Relaxed crystal structures

K7PbBi2B15O30 (R32), relaxed in r2SCANh:
{"group": "R32", "cell": {"a": 13.301, "c": 15.377}, "sites": [["K", "3a", 0, 0, 0], ["K", "9d", 0.4878, 0, 0], ["K", "9e", 0.4721, 0, 0.5], ["Pb", "3b", 0, 0, 0.5], ["Bi", "6c", 0, 0, 0.2652], ["B", "9d", 0.7486, 0, 0], ["B", "18f", 0.083, 0.5571, 0.2839], ["B", "18f", 0.097, 0.5635, 0.7993], ["O", "18f", 0.0095, 0.8187, 0.077], ["O", "18f", 0.0186, 0.4955, 0.2118], ["O", "18f", 0.0338, 0.5973, 0.3432], ["O", "18f", 0.0497, 0.1434, 0.6265], ["O", "18f", 0.0582, 0.1766, 0.1958]]}

BiB3O6 (C2), relaxed in r2SCANh:
{"group": "C2", "cell": {"a": 7.072, "b": 5.07, "c": 6.528, "beta": 105.3}, "sites": [["Bi", "2b", 0, 0.7, 0.5], ["B", "2a", 0, -0.0161, 0], ["B", "4c", 0.7515, 0.1403, 0.1948], ["O", "4c", 0.8521, 0.1497, 0.0478], ["O", "4c", 0.5927, 0.3092, 0.1831], ["O", "4c", 0.7924, 0.9958, 0.3774]]}

B2O3 (P3121), relaxed in r2SCANh:
{"group": "P3_121", "cell": {"a": 4.335, "c": 8.367}, "sites": [["B", "6c", 0.3973, 0.2299, 0.2247], ["O", "6c", 0.5982, 0.1441, 0.1287], ["O", "3a", 0.1596, 0, "1/3"]]}

B2O3 (Cmc21), relaxed in r2SCANh:
{"group": "Cmc2_1", "cell": {"a": 7.79, "b": 4.605, "c": 4.121}, "sites": [["B", "8b", 0.1651, 0.1591, 0.4335], ["O", "4a", 0, 0.2452, 0.5011], ["O", "8b", 0.2908, 0.3696, 0.583]]}

PbB4O7 (Pmn21), relaxed in r2SCANh:
{"group": "Pmn2_1", "cell": {"a": 10.833, "b": 4.448, "c": 4.238}, "sites": [["Pb", "2a", 0, 0.304, 0.92], ["B", "4b", 0.3779, 0.1742, 0.9115], ["B", "4b", 0.2485, 0.6767, 0.8844], ["O", "2a", 0, 0.7356, 0.3042], ["O", "4b", 0.3554, 0.8609, 0.8378], ["O", "4b", 0.3633, 0.2303, 0.2435], ["O", "4b", 0.2195, 0.628, 0.2387]]}

B2O3 (P61), relaxed in r2SCANh:
{"group": "P6_1", "cell": {"a": 4.518, "c": 12.098}, "sites": [["B", "6a", 0.0312, 0.3702, 0.996], ["B", "6a", 0.3283, 0.9955, -0.0011], ["O", "6a", 0.0905, 0.6779, 0.0393], ["O", "6a", 0.685, 0.0811, 0.0368], ["O", "6a", 0.2787, 0.2791, 0.045]]}

B2O3 (P32), relaxed in r2SCANh:
{"group": "P3_2", "cell": {"a": 4.523, "c": 12.231}, "sites": [["B", "3a", 0.3428, 0.6915, 0.998], ["B", "3a", 0.6377, 0.3161, -0.0019], ["B", "3a", 0.6572, 0.6789, 0.1627], ["B", "3a", 0.9828, 0.3314, 0.1597], ["O", "3a", 0.404, 0.0007, 0.0393], ["O", "3a", -0.005, 0.4123, 0.0373], ["O", "3a", 0.5839, 0.5904, 0.045], ["O", "3a", 0.917, 0.0067, 0.1847], ["O", "3a", 0.3198, 0.6028, 0.2107], ["O", "3a", 0.7281, 0.409, 0.2111]]}

B2O3 (P32), relaxed in r2SCANh:
{"group": "P3_2", "cell": {"a": 4.532, "c": 24.583}, "sites": [["B", "3a", 0.3416, 0.6917, 0.999], ["B", "3a", 0.6379, 0.3156, 0.999], ["B", "3a", 0.6564, 0.678, 0.0806], ["B", "3a", 0.9832, 0.3324, 0.0793], ["B", "3a", 0.3334, 0.6752, 0.1636], ["B", "3a", 0.6637, 0.3327, 0.1636], ["B", "3a", 0.6565, 0.6773, 0.2476], ["B", "3a", 0.9836, 0.3315, 0.2477], ["O", "3a", 0.4046, 0.0009, 0.0197], ["O", "3a", 0.9953, 0.4134, 0.0185], ["O", "3a", 0.5833, 0.59, 0.0219], ["O", "3a", 0.9057, 0.0065, 0.0917], ["O", "3a", 0.3185, 0.5843, 0.1051], ["O", "3a", 0.7413, 0.4266, 0.105], ["O", "3a", 0.4101, 0.0043, 0.1743], ["O", "3a", -0.0016, 0.4201, 0.189], ["O", "3a", 0.5825, 0.5881, 0.1889], ["O", "3a", 0.9182, 0.0044, 0.2587], ["O", "3a", 0.3214, 0.6053, 0.2721], ["O", "3a", 0.7239, 0.4043, 0.2724]]}

B2O3 (P32), relaxed in PBE0:
{"group": "P3_2", "cell": {"a": 4.541, "c": 24.601}, "sites": [["B", "3a", 0.342, 0.6916, 0.999], ["B", "3a", 0.6376, 0.3155, 0.9991], ["B", "3a", 0.6546, 0.6773, 0.0806], ["B", "3a", 0.982, 0.3329, 0.0792], ["B", "3a", 0.3333, 0.6745, 0.1636], ["B", "3a", 0.6642, 0.3333, 0.1636], ["B", "3a", 0.6546, 0.6764, 0.2476], ["B", "3a", 0.9825, 0.3322, 0.2477], ["O", "3a", 0.4062, 0.0006, 0.0197], ["O", "3a", 0.9949, 0.4154, 0.0185], ["O", "3a", 0.5807, 0.5876, 0.022], ["O", "3a", 0.9026, 0.0064, 0.0913], ["O", "3a", 0.3174, 0.582, 0.1051], ["O", "3a", 0.7424, 0.4288, 0.1051], ["O", "3a", 0.4125, 0.0043, 0.174], ["O", "3a", -0.0017, 0.4225, 0.1891], ["O", "3a", 0.5798, 0.5855, 0.189], ["O", "3a", 0.9147, 0.0043, 0.2584], ["O", "3a", 0.3202, 0.6033, 0.2722], ["O", "3a", 0.7248, 0.4063, 0.2725]]}
